Relaxed structures from a DFT study of an O vacancy near the interface of HfO2 on Si(001)

They can include metastable forms and reference structures, such as a clean host or a free molecule. Learned potentials proposed many of the starting structures, and made any amorphous part.

A periodic cell (H4Hf39O89Si104, charge +1, net moment 1 μB), relaxed in r2SCAN:
236
Lattice="10.8885 0 0 0 10.8885 0 -0.3885 -0.5417 31.6355" pbc="T T T"
O 1.178 4.126 0.238
O 1.277 9.335 0.158
Si 7.599 8.343 0.349
Si 0.136 10.492 0.413
Si 5.302 10.662 0.408
Si 2.405 3.066 0.505
Si 10.87 5.176 0.645
Si 7.409 3.169 0.689
Si 5.778 4.96 0.685
Si 2.348 8.211 0.683
Si 1.233 1.311 1.669
Si 9.286 9.462 1.659
Si 6.5 1.315 1.789
Si 9.28 4.007 1.885
Si 3.949 4.092 1.917
Si 6.666 6.766 1.867
Si 3.889 9.477 1.881
Si 1.123 6.728 1.972
Si 7.979 -0.036 3.078
Si 10.708 2.594 3.123
Si 2.529 0.006 3.174
Si 5.263 8.102 3.212
Si 10.595 8.139 3.179
Si 5.197 2.634 3.255
Si 2.57 5.427 3.27
Si 8.03 5.447 3.266
Si 9.333 1.286 4.512
Si 1.169 4.001 4.52
Si 1.13 9.506 4.504
Si 6.644 9.5 4.509
Si 3.861 1.301 4.619
Si 6.611 4.039 4.55
Si 3.898 6.787 4.617
Si 9.358 6.786 4.633
Si 5.276 -0.058 5.909
Si 10.677 -0.05 5.907
Si 2.509 2.681 5.942
Si 7.99 2.671 5.888
Si 5.258 5.395 5.939
Si 10.739 5.388 5.915
Si 2.501 8.156 5.907
Si 7.969 8.153 5.929
Si 1.146 1.315 7.276
Si 6.63 1.314 7.277
Si 3.888 4.039 7.304
Si 9.353 4.035 7.254
Si 1.188 6.76 7.296
Si 6.62 6.778 7.278
Si 3.894 9.486 7.264
Si 9.336 9.488 7.303
Si 2.537 -0.035 8.611
Si 5.266 2.672 8.649
Si 10.7 2.689 8.637
Si 8.003 5.414 8.604
Si 5.242 8.12 8.633
Si 7.979 -0.039 8.667
Si 2.546 5.408 8.678
Si 10.7 8.118 8.653
Si 3.877 1.309 10.001
Si 9.354 1.338 10.008
Si 1.17 4.031 10.027
Si 6.65 4.069 9.97
Si 9.345 6.742 10.015
Si 3.926 6.764 10.033
Si 1.204 9.488 9.984
Si 6.59 9.476 10.011
Si -0.136 -0.018 11.335
Si 8.012 2.74 11.343
Si 5.219 -0.048 11.374
Si 2.537 2.666 11.389
Si 5.299 5.385 11.375
Si 10.716 5.399 11.4
Si 2.557 8.141 11.364
Si 7.938 8.077 11.354
Si 6.576 1.415 12.624
Si 9.348 9.483 12.583
Si 3.931 4.021 12.726
Si 1.238 6.758 12.725
Si 1.192 1.314 12.793
Si 9.363 4.049 12.793
Si 6.62 6.718 12.805
Si 3.879 9.475 12.79
Si 7.986 0.036 13.809
Si 10.687 8.14 13.956
Si 5.268 2.684 14.135
Si 2.644 5.403 14.101
Si 5.219 8.074 14.144
Si 2.543 -0.038 14.196
Si -0.124 2.718 14.172
Si 7.997 5.362 14.205
Si 6.686 9.583 15.156
Si 9.242 1.311 15.302
Si 9.475 6.755 15.413
Si 1.121 9.409 15.43
Si 1.315 4.081 15.532
Si 3.967 1.291 15.577
Si 6.598 4.011 15.606
Si 3.924 6.715 15.646
Si 8.128 8.339 16.433
Si 10.333 10.597 16.56
Si 0.341 5.86 16.728
Si 1.985 7.613 16.667
Si 5.566 -0.024 16.76
Si 7.689 2.284 16.791
Si 2.926 2.956 16.905
Si 5.155 5.194 17.107
O 9.185 9.484 17.215
O 6.65 1.095 17.346
O 7.004 7.648 17.345
O 4.048 4.007 17.601
O 10.596 0.429 18.027
H 8.389 2.831 17.981
O 5.026 9.884 17.989
H 2.159 8.052 18.07
O -0.015 5.423 18.247
O 2.379 2.328 18.321
O 5.753 5.751 18.536
Hf 5.978 8.003 19.021
Hf 9.23 10.239 19.31
O 7.707 9.001 19.43
Hf 0.991 1.404 19.46
O 3.914 7.893 19.578
O 1.678 10.304 19.561
Hf 3.683 10.005 19.713
O 10.584 2.852 19.806
O 8.09 0.902 19.915
O 4.337 1.062 19.95
O 8.583 6.159 19.864
O 5.98 3.011 20.043
Hf 10.126 4.867 19.985
Hf 3.944 3.169 20.167
O 10.104 8.761 20.329
Hf 6.832 4.957 20.425
O 2.489 4.569 20.469
O 8.508 3.782 20.665
O 6.51 7.13 20.745
O 5.477 9.727 20.662
O 10.49 0.391 20.793
Hf 6.251 0.899 20.8
O 4.825 5.068 21.041
O 2.084 1.975 21.079
Hf 3.338 6.62 21.108
Hf 8.367 7.852 21.164
Hf 9.211 2.02 21.4
Hf 0.868 9.608 21.485
O 0.364 5.285 21.571
O 1.522 7.661 21.567
O 2.96 10.073 21.651
O 7.594 9.923 21.926
O 7.311 1.947 22.223
O 4.042 2.902 22.224
Hf 1.688 3.81 22.268
O 4.41 7.652 22.349
O 9.16 6.372 22.423
O 6.917 4.938 22.497
O -0.213 2.852 22.573
O 5.238 0.487 22.669
Hf 3.196 0.884 22.749
Hf 5.68 9.108 22.761
O 3.053 5.439 22.906
O 10.202 8.772 22.885
Hf 0.179 6.8 22.993
Hf 5.027 4.543 23.194
O 1.103 -0.19 23.263
O 7.411 7.959 23.25
O 9.246 0.769 23.415
O 2.067 2.294 23.701
Hf 8.622 9.765 23.718
Hf 7.872 6.002 24.003
Hf 0.222 1.523 24.099
Hf 6.742 1.47 24.12
O 0.941 5.12 24.104
O 1.673 7.805 24.311
O 5.906 3.224 24.419
O 3.333 -0.245 24.517
O 5.777 5.979 24.525
O 6.611 10.321 24.469
O 4.901 8.495 24.827
Hf 2.681 6.099 24.871
O 9.98 6.693 24.852
O 3.702 4.371 25.124
O 8.624 4.445 25.237
Hf 1.672 9.62 25.271
O 0.297 2.927 25.545
O 5.141 1.319 25.654
O 8.839 9.634 25.718
O 0.76 0.458 25.801
O 7.989 1.519 25.77
Hf -0.3 4.875 25.795
O 7.707 7.059 25.838
Hf 4.793 10.243 25.923
Hf 5.79 7.232 26.112
Hf 4.446 3.052 26.363
O 1.582 5.89 26.554
Hf 9.477 7.827 26.581
O 0.357 8.791 26.716
O 3.059 9.386 26.8
Hf 7.879 3.274 26.867
O 6.038 4.186 26.894
O 6.237 9.154 27.08
Hf 8.037 -0.137 27.345
O 2.569 2.723 27.318
Hf 0.536 1.874 27.355
O 9.839 3.421 27.378
O 9.997 6.036 27.524
O 9.837 0.556 27.861
O 4.511 0.26 27.952
O 7.134 1.69 28.058
O 6.136 6.714 28.107
Hf 2.414 6.759 28.234
O 8.95 8.939 28.224
O 1.47 0.262 28.535
O 3.774 5.301 28.475
O 4.784 2.943 28.744
Hf -0.074 9.788 28.726
O 7.898 4.337 28.764
Hf 3.098 9.946 28.837
Hf 5.925 4.865 28.888
Hf 10.158 4.668 29.036
O 1.577 8.525 29.05
O 0.625 3.054 29.073
Hf 2.607 3.654 29.126
O 4.222 8.261 29.11
O 6.916 -0.487 29.203
O 1.318 5.436 29.222
Hf 6.245 8.457 29.197
Hf 5.653 1.143 29.28
O 7.419 7.322 30.443
O 10.211 10.319 30.534
O 4.365 -0.149 30.582
O 2.814 2.444 30.715
H 7.223 2.289 30.837
O 5.251 4.855 30.758
O 9.808 5.166 30.909
H 2.62 7.008 31.154
O 6.004 8.95 31.524

A periodic cell (H4Hf39O89Si104, charge +2), relaxed in r2SCAN:
236
Lattice="10.8885 0 0 0 10.8885 0 -0.3885 -0.5417 31.6355" pbc="T T T"
O 1.306 9.355 0.102
O 1.203 4.147 0.213
Si 7.637 8.368 0.413
Si 0.151 10.499 0.384
Si 5.313 10.67 0.411
Si 2.412 3.073 0.526
Si -0.008 5.185 0.624
Si 7.405 3.179 0.722
Si 2.357 8.222 0.664
Si 5.773 4.965 0.769
Si 1.232 1.319 1.665
Si 9.316 9.497 1.685
Si 6.502 1.32 1.806
Si 9.296 4.024 1.881
Si 6.676 6.789 1.904
Si 3.89 9.487 1.876
Si 3.939 4.095 1.959
Si 1.123 6.747 1.956
Si 7.991 -0.012 3.098
Si 10.715 2.611 3.124
Si 2.535 0.021 3.172
Si 5.266 8.129 3.228
Si 10.613 8.155 3.189
Si 5.2 2.639 3.279
Si 2.562 5.454 3.28
Si 8.048 5.459 3.279
Si 9.342 1.314 4.525
Si 1.171 4.021 4.528
Si 1.143 9.525 4.513
Si 6.652 9.523 4.522
Si 3.861 1.31 4.632
Si 6.621 4.055 4.56
Si 3.899 6.81 4.625
Si 9.37 6.805 4.643
Si 5.285 -0.038 5.922
Si 10.687 -0.028 5.912
Si 2.515 2.704 5.947
Si 8 2.695 5.902
Si 5.266 5.418 5.942
Si 10.747 5.409 5.926
Si 2.51 8.18 5.92
Si 7.979 8.174 5.935
Si 1.153 1.34 7.283
Si 6.637 1.339 7.286
Si 3.896 4.063 7.308
Si 9.36 4.061 7.266
Si 1.197 6.783 7.304
Si 6.628 6.802 7.282
Si 3.904 9.509 7.275
Si 9.345 9.513 7.307
Si 2.548 -0.007 8.615
Si 10.709 2.716 8.645
Si 8.011 5.443 8.611
Si 5.254 8.146 8.641
Si 7.989 -0.014 8.672
Si 5.275 2.7 8.655
Si 2.557 5.434 8.684
Si 10.709 8.145 8.658
Si 3.884 1.339 10.006
Si 9.362 1.367 10.013
Si 1.179 4.061 10.033
Si 6.658 4.099 9.974
Si 3.936 6.792 10.038
Si 9.354 6.772 10.02
Si 1.214 9.519 9.984
Si 6.601 9.505 10.019
Si -0.122 0.015 11.335
Si 8.021 2.773 11.345
Si 5.229 -0.015 11.379
Si 2.546 2.698 11.395
Si 5.309 5.416 11.379
Si 10.726 5.432 11.405
Si 7.949 8.107 11.36
Si 2.57 8.175 11.364
Si 6.582 1.454 12.626
Si 9.366 9.515 12.58
Si 3.94 4.055 12.73
Si 1.251 6.795 12.724
Si 1.2 1.347 12.797
Si 9.371 4.082 12.797
Si 6.63 6.747 12.809
Si 3.888 9.509 12.793
Si 8.005 0.076 13.793
Si 10.706 8.178 13.957
Si 5.277 2.726 14.142
Si 2.657 5.444 14.1
Si 5.229 8.107 14.144
Si 2.552 -0.002 14.199
Si -0.113 2.755 14.175
Si 8.005 5.394 14.211
Si 6.708 9.62 15.132
Si 9.246 1.348 15.298
Si 9.491 6.789 15.406
Si 1.135 9.446 15.44
Si 1.325 4.129 15.53
Si 3.97 1.335 15.581
Si 6.605 4.048 15.624
Si 3.933 6.752 15.652
Si 8.144 8.373 16.413
Si 10.336 -0.254 16.55
Si 5.582 0.009 16.722
Si 0.346 5.899 16.734
Si 1.998 7.649 16.681
Si 7.691 2.311 16.793
Si 2.932 3.013 16.905
Si 5.164 5.242 17.127
O 9.193 9.52 17.211
O 7.009 7.665 17.31
O 6.65 1.12 17.363
O 4.059 4.049 17.647
O 5.03 9.875 17.923
O 10.583 0.474 18.024
H 8.394 2.853 17.984
H 2.199 8.084 18.085
O -0.036 5.452 18.249
O 2.354 2.415 18.329
O 5.75 5.815 18.566
Hf 6.004 8.054 18.98
Hf 9.234 10.267 19.303
Hf 0.979 1.439 19.436
O 7.753 8.99 19.385
O 1.682 10.342 19.498
O 3.953 7.964 19.644
Hf 3.685 10.069 19.606
O 4.312 1.137 19.841
O 10.569 2.878 19.815
O 8.532 6.183 19.847
O 8.096 0.95 19.888
O 5.96 3.093 20.009
Hf 10.099 4.885 19.972
Hf 3.891 3.237 20.106
O 10.145 8.775 20.305
Hf 6.821 5.02 20.442
O 2.49 4.623 20.496
O 5.556 9.866 20.519
Hf 6.236 1.094 20.679
O 8.482 3.805 20.67
O 10.503 0.409 20.788
O 6.486 7.267 20.803
O 2.099 1.998 21.056
O 4.828 5.146 21.074
Hf 8.415 7.864 21.141
Hf 3.403 6.713 21.196
Hf 9.221 2.04 21.397
Hf 0.898 9.608 21.431
O 0.353 5.283 21.545
O 2.994 10.102 21.549
O 1.547 7.671 21.573
O 7.729 9.893 21.858
O 7.321 1.962 22.215
O 4.065 2.918 22.183
Hf 1.695 3.83 22.271
O 9.16 6.38 22.398
O 5.265 0.535 22.544
O 6.903 4.964 22.509
O 4.411 7.799 22.5
Hf 5.779 9.213 22.483
O -0.19 2.836 22.566
Hf 3.217 0.871 22.687
O 3.071 5.466 22.938
O 10.243 8.779 22.89
Hf 0.187 6.774 22.983
O 1.177 -0.213 23.227
Hf 5.022 4.532 23.21
O 7.433 7.988 23.247
O 9.259 0.739 23.424
O 2.107 2.25 23.679
Hf 8.661 9.717 23.697
Hf 7.846 6.054 23.996
Hf 6.681 1.427 24.074
Hf 0.253 1.489 24.065
O 0.889 5.056 24.052
O 1.654 7.721 24.309
O 5.967 3.208 24.428
O 6.387 10.189 24.388
O 3.489 10.311 24.355
O 5.722 6.047 24.507
O 9.95 6.672 24.824
Hf 2.632 6.019 24.939
O 3.699 4.279 25.092
O 8.574 4.424 25.209
Hf 1.673 9.562 25.211
O 0.301 2.878 25.514
O 5.019 1.317 25.597
O 7.899 1.456 25.743
O 8.733 9.602 25.701
O 0.829 0.431 25.761
Hf 10.552 4.823 25.755
O 7.685 6.988 25.885
Hf 4.771 10.255 25.922
Hf 4.43 3.053 26.401
Hf 5.777 6.828 26.391
O 3.71 6.96 26.387
O 1.469 5.697 26.56
Hf 9.454 7.774 26.572
O 0.338 8.765 26.629
Hf 7.859 3.276 26.824
O 3.018 9.521 26.754
O 6.007 4.323 26.875
O 5.914 8.825 26.888
Hf 8.128 -0.12 27.323
Hf 0.572 1.847 27.321
O 2.584 2.694 27.333
O 9.819 3.383 27.326
O 9.938 6 27.509
O 9.894 0.532 27.823
O 4.552 0.231 27.909
O 7.18 1.669 28.055
Hf 2.474 6.689 28.145
O 8.985 8.931 28.193
O 6.25 6.58 28.332
O 1.486 0.227 28.548
O 3.796 5.207 28.514
O 4.839 2.869 28.732
Hf -0.034 9.731 28.712
O 7.894 4.229 28.759
Hf 3.116 9.91 28.798
O 1.607 8.46 28.944
O 0.6 2.997 29.048
Hf 10.174 4.634 29.012
Hf 5.942 4.708 29.012
O 6.892 10.284 29.008
O 4.219 8.22 29.143
Hf 2.56 3.627 29.162
O 1.323 5.384 29.192
Hf 5.695 1.081 29.257
Hf 6.23 8.379 29.283
O 4.423 -0.16 30.549
O 7.49 7.35 30.515
O 10.209 10.297 30.497
O 2.824 2.429 30.734
H 7.15 2.312 30.846
O 5.227 4.831 30.831
O 9.816 5.143 30.872
H 2.631 7.008 31.145
O 6.026 8.959 31.52

A periodic cell (H4Hf39O89Si104, charge +2), relaxed in r2SCAN:
236
Lattice="10.8885 0 0 0 10.8885 0 -0.3885 -0.5417 31.6355" pbc="T T T"
O 1.202 4.147 0.191
O 1.281 9.399 0.151
Si 7.571 8.345 0.324
Si 0.113 10.531 0.423
Si 5.313 10.698 0.443
Si 2.414 3.073 0.482
Si 5.86 4.977 0.606
Si -0.001 5.197 0.58
Si 7.448 3.168 0.67
Si 2.338 8.262 0.67
Si 9.277 9.464 1.637
Si 1.235 1.34 1.663
Si 6.53 1.338 1.795
Si 3.987 4.132 1.837
Si 9.309 4.04 1.853
Si 1.126 6.747 1.929
Si 6.669 6.776 1.854
Si 3.894 9.499 1.881
Si 7.996 -0.024 3.072
Si 10.723 2.632 3.11
Si 2.533 0.034 3.165
Si 5.212 2.681 3.221
Si 2.597 5.45 3.216
Si 8.052 5.471 3.244
Si 5.272 8.119 3.201
Si 10.605 8.156 3.154
Si 9.351 1.311 4.494
Si 1.197 4.035 4.492
Si 6.628 4.068 4.529
Si 1.137 9.527 4.486
Si 6.656 9.52 4.497
Si 3.879 1.339 4.59
Si 3.905 6.804 4.594
Si 9.376 6.808 4.616
Si 5.29 -0.025 5.886
Si 10.692 -0.023 5.891
Si 2.528 2.713 5.92
Si 8.005 2.695 5.868
Si 5.274 5.422 5.919
Si 10.763 5.415 5.894
Si 2.513 8.179 5.886
Si 7.987 8.177 5.913
Si 9.373 4.06 7.231
Si 3.909 9.514 7.24
Si 1.165 1.344 7.255
Si 6.646 1.341 7.26
Si 3.907 4.067 7.287
Si 1.205 6.787 7.28
Si 6.636 6.805 7.26
Si 9.351 9.516 7.286
Si 2.556 -0.006 8.59
Si 5.285 2.701 8.632
Si 10.718 2.716 8.62
Si 8.023 5.44 8.583
Si 10.718 8.148 8.636
Si 5.261 8.151 8.614
Si 7.996 -0.011 8.651
Si 2.565 5.437 8.662
Si 3.895 1.337 9.983
Si 9.371 1.367 9.994
Si 1.189 4.06 10.01
Si 6.67 4.098 9.951
Si 3.946 6.794 10.017
Si 9.364 6.771 9.996
Si 1.223 9.52 9.964
Si 6.609 9.506 9.997
Si -0.114 0.012 11.32
Si 8.028 2.77 11.328
Si 7.959 8.105 11.338
Si 2.577 8.175 11.345
Si 5.239 -0.016 11.359
Si 2.557 2.696 11.374
Si 5.321 5.414 11.358
Si 10.735 5.43 11.383
Si 6.591 1.448 12.614
Si 9.373 9.51 12.567
Si 3.954 4.049 12.711
Si 1.261 6.79 12.704
Si 1.212 1.345 12.78
Si 9.38 4.081 12.777
Si 6.643 6.745 12.79
Si 3.898 9.509 12.774
Si 8.011 0.07 13.786
Si 10.714 8.167 13.943
Si 5.282 2.713 14.135
Si 2.67 5.438 14.08
Si 5.239 8.105 14.122
Si 2.566 -0.002 14.187
Si -0.104 2.754 14.154
Si 8.017 5.389 14.198
Si 6.707 9.616 15.127
Si 9.263 1.345 15.284
Si 9.503 6.781 15.403
Si 1.151 9.437 15.416
Si 1.337 4.123 15.507
Si 3.976 1.326 15.592
Si 6.615 4.039 15.608
Si 3.949 6.748 15.63
Si 8.148 8.367 16.399
Si 10.36 -0.261 16.527
Si 5.592 -0.004 16.739
Si 0.374 5.894 16.72
Si 2.019 7.648 16.664
Si 7.704 2.301 16.779
Si 2.931 3.015 16.906
Si 5.171 5.232 17.104
O 9.206 9.52 17.186
O 7.019 7.654 17.304
O 6.673 1.107 17.357
O 4.052 4.063 17.625
O 10.619 0.455 18.007
H 8.399 2.839 17.981
O 5.059 9.872 17.961
H 2.224 8.084 18.069
O 0.035 5.429 18.243
O 2.345 2.449 18.342
O 5.761 5.796 18.549
Hf 5.998 8.03 18.968
O 7.764 8.998 19.341
Hf 9.259 10.291 19.269
Hf 1.015 1.42 19.456
O 1.725 10.344 19.525
O 3.982 7.946 19.661
Hf 3.722 10.051 19.67
O 10.523 2.799 19.771
O 8.578 6.068 19.754
O 4.277 1.131 19.873
Hf 10.147 4.783 19.93
O 8.037 0.849 19.966
O 5.927 3.072 20.021
Hf 3.832 3.249 20.176
O 10.183 8.787 20.271
Hf 6.8 4.97 20.423
O 2.438 4.674 20.566
O 5.612 9.857 20.59
Hf 6.172 1.11 20.731
O 8.472 3.765 20.686
O 10.489 0.389 20.763
O 6.537 7.185 20.755
Hf 8.504 7.759 20.88
O 2.086 2.057 21.062
O 4.813 5.104 21.06
Hf 3.37 6.659 21.18
Hf 9.191 2.006 21.401
Hf 0.947 9.605 21.446
O 1.553 7.642 21.546
O 0.219 5.298 21.576
O 3.044 10.055 21.599
O 7.773 9.459 22.017
O 4.08 2.901 22.221
O 7.32 1.873 22.275
Hf 1.639 3.891 22.393
O 6.899 4.956 22.506
O 9.081 6.657 22.485
O 4.402 7.728 22.544
O 5.239 0.485 22.588
O -0.258 2.81 22.571
Hf 5.743 9.179 22.579
Hf 3.161 0.882 22.76
O 3.069 5.519 22.963
O 1.187 -0.042 23.063
Hf 0.266 6.784 23.07
O 10.484 8.851 23.058
Hf 5.018 4.511 23.248
O 9.233 0.597 23.51
O 2.071 2.322 23.704
O 7.186 7.947 23.845
Hf 8.775 9.556 23.752
O 0.812 5.015 24.034
Hf 7.853 5.948 24.007
Hf 6.603 1.358 24.148
Hf 0.213 1.459 24.057
O 1.776 7.752 24.268
O 5.976 3.201 24.419
O 3.275 -0.347 24.472
O 6.209 10.147 24.487
O 5.655 6.076 24.569
Hf 3.406 6.586 24.84
O 9.971 6.687 24.834
O 8.631 4.258 25.063
O 3.727 4.499 25.127
Hf 1.623 9.515 25.334
O 4.449 8.249 25.42
O 0.314 2.837 25.517
O 4.917 1.381 25.592
Hf 10.481 4.716 25.628
O 0.688 0.368 25.73
O 7.804 1.342 25.807
Hf 6.391 7.877 25.782
O 8.47 9.281 25.756
Hf 4.57 10.34 26.047
O 7.843 6.574 26.064
Hf 4.359 3.145 26.371
O 2.494 6.628 26.607
Hf 9.51 7.653 26.687
O 0.255 8.792 26.698
Hf 7.812 3.238 26.856
O 6.022 4.172 26.916
O 2.852 9.651 26.925
O 6.211 9.455 27.112
Hf 0.499 1.837 27.341
O 2.51 2.782 27.28
O 9.791 3.323 27.32
Hf 7.943 -0.131 27.419
O 10.341 5.894 27.368
O 9.803 0.509 27.803
O 6.13 6.97 27.934
O 4.46 0.322 28.037
O 7.138 1.742 28.127
O 8.92 8.865 28.261
Hf 2.597 6.872 28.506
O 1.379 0.335 28.606
O 7.975 4.475 28.601
O 3.88 5.316 28.625
O 4.716 2.935 28.7
Hf 6.018 5.125 28.764
Hf -0.146 9.796 28.757
O 0.611 3.019 29.041
Hf 10.233 4.609 28.968
Hf 3.006 10.088 28.97
Hf 2.638 3.658 29.116
O 1.525 8.619 29.104
O 1.379 5.403 29.175
O 4.147 8.343 29.159
Hf 6.187 8.541 29.214
O 6.904 -0.42 29.269
Hf 5.619 1.254 29.351
O 7.318 7.315 30.398
O 10.149 10.352 30.548
O 4.354 -0.088 30.633
O 2.806 2.41 30.68
O 5.512 4.876 30.677
H 7.265 2.279 30.819
O 9.844 5.161 30.821
H 2.598 7.066 31.113
O 5.989 8.975 31.52

A periodic cell (H4Hf39O89Si104, charge +2), relaxed in r2SCAN:
236
Lattice="10.8885 0 0 0 10.8885 0 -0.3885 -0.5417 31.6355" pbc="T T T"
O 1.336 9.368 0.15
O 1.245 4.165 0.196
Si 7.684 8.365 0.432
Si 0.179 10.513 0.403
Si 5.36 10.667 0.443
Si 2.428 3.058 0.477
Si 0.044 5.221 0.558
Si 7.487 3.171 0.736
Si 2.392 8.233 0.676
Si 5.916 4.999 0.795
Si 1.265 1.334 1.67
Si 9.352 9.504 1.699
Si 6.563 1.32 1.812
Si 3.994 4.109 1.865
Si 9.359 4.067 1.862
Si 1.16 6.745 1.948
Si 3.936 9.485 1.891
Si 6.748 6.813 1.975
Si 8.034 -0.01 3.114
Si 10.759 2.64 3.118
Si 2.571 0.028 3.171
Si 5.24 2.666 3.24
Si 2.619 5.441 3.241
Si 10.658 8.159 3.19
Si 8.126 5.471 3.307
Si 5.307 8.14 3.259
Si 9.383 1.333 4.519
Si 1.225 4.03 4.519
Si 6.663 4.061 4.548
Si 1.181 9.53 4.513
Si 6.692 9.536 4.542
Si 3.908 1.331 4.611
Si 3.929 6.8 4.618
Si 9.431 6.817 4.666
Si 5.315 -0.021 5.921
Si 10.72 -0.021 5.907
Si 2.554 2.704 5.941
Si 8.029 2.696 5.899
Si 5.3 5.414 5.935
Si 10.8 5.409 5.933
Si 2.541 8.173 5.915
Si 8.017 8.175 5.945
Si 1.186 1.34 7.277
Si 6.667 1.343 7.29
Si 3.93 4.061 7.306
Si 9.393 4.062 7.258
Si 1.234 6.784 7.313
Si 6.657 6.799 7.28
Si 3.932 9.51 7.266
Si 9.377 9.519 7.309
Si 2.569 -0.016 8.612
Si 10.732 2.709 8.639
Si 8.036 5.434 8.608
Si 5.276 8.14 8.634
Si 8.012 -0.018 8.674
Si 5.298 2.696 8.658
Si 2.587 5.426 8.685
Si 10.733 8.141 8.659
Si 3.903 1.329 10.003
Si 9.383 1.361 10.012
Si 1.199 4.052 10.029
Si 6.68 4.092 9.975
Si 3.958 6.786 10.038
Si 9.372 6.765 10.018
Si 1.233 9.511 9.987
Si 6.619 9.497 10.015
Si -0.112 0.002 11.336
Si 8.034 2.756 11.346
Si 5.24 -0.032 11.376
Si 2.558 2.683 11.391
Si 5.324 5.403 11.379
Si 10.738 5.417 11.4
Si 7.96 8.094 11.357
Si 2.581 8.159 11.364
Si 6.591 1.434 12.625
Si 9.367 9.504 12.58
Si 3.95 4.038 12.726
Si 1.257 6.778 12.723
Si 1.21 1.332 12.795
Si 9.381 4.066 12.793
Si 6.639 6.734 12.807
Si 3.896 9.492 12.792
Si 7.997 0.05 13.804
Si 10.702 8.158 13.951
Si 5.277 2.697 14.139
Si 2.658 5.418 14.097
Si 5.231 8.086 14.144
Si 2.554 -0.023 14.198
Si -0.112 2.731 14.172
Si 8.007 5.372 14.205
Si 6.692 9.599 15.15
Si 9.246 1.326 15.298
Si 9.482 6.773 15.4
Si 1.129 9.426 15.432
Si 1.322 4.101 15.526
Si 3.97 1.304 15.587
Si 6.606 4.021 15.611
Si 3.931 6.728 15.647
Si 8.128 8.346 16.421
Si 10.329 -0.283 16.549
Si 0.341 5.879 16.713
Si 1.99 7.627 16.665
Si 5.572 -0.017 16.758
Si 7.69 2.289 16.791
Si 2.921 2.976 16.904
Si 5.157 5.206 17.105
O 9.181 9.493 17.213
O 7.003 7.654 17.338
O 6.654 1.099 17.361
O 4.051 4.017 17.636
O 10.575 0.443 18.022
H 8.388 2.838 17.983
O 5.032 9.879 17.991
H 2.162 8.064 18.072
O -0.041 5.439 18.229
O 2.366 2.371 18.34
O 5.752 5.772 18.54
Hf 5.977 8.021 19.004
Hf 9.206 10.248 19.292
Hf 0.955 1.412 19.446
O 7.692 9.003 19.421
O 1.654 10.314 19.544
O 3.912 7.903 19.604
Hf 3.653 10.009 19.681
O 10.531 2.85 19.79
O 8.514 6.173 19.831
O 8.054 0.902 19.913
O 4.277 1.073 19.921
Hf 10.068 4.867 19.937
O 5.92 3.017 20.029
Hf 3.864 3.18 20.074
O 10.086 8.762 20.305
O 2.45 4.618 20.416
Hf 6.796 4.989 20.393
O 8.449 3.787 20.643
O 5.453 9.753 20.658
O 10.461 0.391 20.784
Hf 6.203 0.977 20.752
O 6.46 7.189 20.795
O 4.784 5.093 20.982
Hf 3.239 6.563 21.004
O 2.043 1.995 21.06
Hf 8.366 7.852 21.155
Hf 9.177 2.029 21.375
O 0.322 5.275 21.494
O 1.495 7.645 21.535
Hf 0.835 9.585 21.462
O 2.943 10.048 21.624
O 7.595 9.867 21.915
O 7.282 1.955 22.214
O 3.994 2.923 22.163
Hf 1.634 3.83 22.3
O 9.131 6.363 22.392
O 6.855 4.972 22.476
O 4.273 7.587 22.529
O 5.219 0.51 22.617
O -0.238 2.813 22.562
Hf 3.175 0.871 22.702
Hf 5.681 9.134 22.693
O 2.952 5.508 22.799
O 10.194 8.756 22.878
Hf 0.188 6.717 22.996
Hf 4.958 4.513 23.075
O 1.097 -0.212 23.239
O 7.368 7.961 23.289
O 9.206 0.756 23.436
O 2.072 2.274 23.694
Hf 8.625 9.74 23.708
O 0.736 4.989 23.989
Hf 7.797 6.042 23.971
Hf 6.7 1.443 24.101
Hf 0.217 1.474 24.064
O 5.824 3.232 24.34
O 1.741 7.773 24.328
O 3.353 -0.302 24.445
Hf 3.49 6.775 24.41
O 6.538 10.283 24.398
O 5.682 6.077 24.513
O 9.896 6.678 24.767
O 3.675 4.616 24.886
O 4.788 8.441 24.877
O 8.489 4.335 25.135
Hf 1.69 9.627 25.282
O 0.32 2.855 25.528
O 5.053 1.34 25.553
Hf 10.388 4.718 25.577
O 8.811 9.572 25.703
O 0.761 0.43 25.783
O 7.878 1.443 25.79
O 7.712 6.929 25.919
Hf 4.781 10.288 25.929
Hf 4.371 3.203 26.019
Hf 5.824 7.246 26.29
Hf 9.524 7.779 26.532
O 3.636 6.799 26.563
O 0.395 8.752 26.693
O 3.057 9.581 26.826
Hf 7.804 3.228 26.917
O 5.9 4.087 26.956
O 6.248 9.154 27.056
Hf 0.516 1.844 27.345
O 2.736 2.826 27.272
O 9.799 3.341 27.318
O 10.219 5.942 27.264
Hf 8.058 -0.179 27.363
O 9.876 0.507 27.828
O 4.622 0.317 27.983
O 7.236 1.673 28.14
O 6.177 6.712 28.227
O 9.012 8.866 28.203
Hf 2.847 6.909 28.405
O 1.487 0.308 28.535
O 7.964 4.39 28.664
Hf -0.016 9.747 28.715
O 1.441 5.455 28.816
Hf 10.316 4.677 28.891
O 3.92 5.318 28.928
Hf 3.148 10.086 28.875
O 0.685 3.065 28.997
Hf 5.995 4.816 29.029
O 1.691 8.594 29.044
Hf 2.709 3.645 29.112
O 4.932 2.963 29.189
O 4.284 8.334 29.16
O 7.024 10.356 29.219
Hf 6.359 8.456 29.317
Hf 5.747 1.159 29.372
O 7.582 7.392 30.521
O 10.253 10.297 30.507
O 4.436 -0.135 30.61
O 2.75 2.355 30.659
O 9.983 5.199 30.761
H 7.311 2.325 30.879
O 5.666 5.048 30.922
H 2.635 7.024 31.116
O 6.05 8.936 31.545
